Relaxed structures from a DFT study of WCl6 (R-3)

They can include metastable forms and reference structures, such as a clean host or a free molecule. Learned potentials proposed many of the starting structures, and made any amorphous part.

A crystal (WCl6), relaxed in rev-vdW-DF2:
{"group": "R-3", "cell": {"a": 6.106, "c": 16.747}, "sites": [["Cl", "18f", 0.0039, 0.6939, 0.0794], ["W", "3a", 0, 0, 0]]}

A crystal (WCl6), relaxed in rev-vdW-DF2:
{"group": "P-3m1", "cell": {"a": 10.521, "c": 5.65}, "sites": [["Cl", "6i", 0.1032, 0.2064, 0.2354], ["Cl", "6i", 0.1269, 0.5635, 0.2533], ["Cl", "6i", 0.2302, 0.4603, 0.7246], ["W", "1a", 0, 0, 0], ["W", "2d", "1/3", "2/3", 0.4889]]}
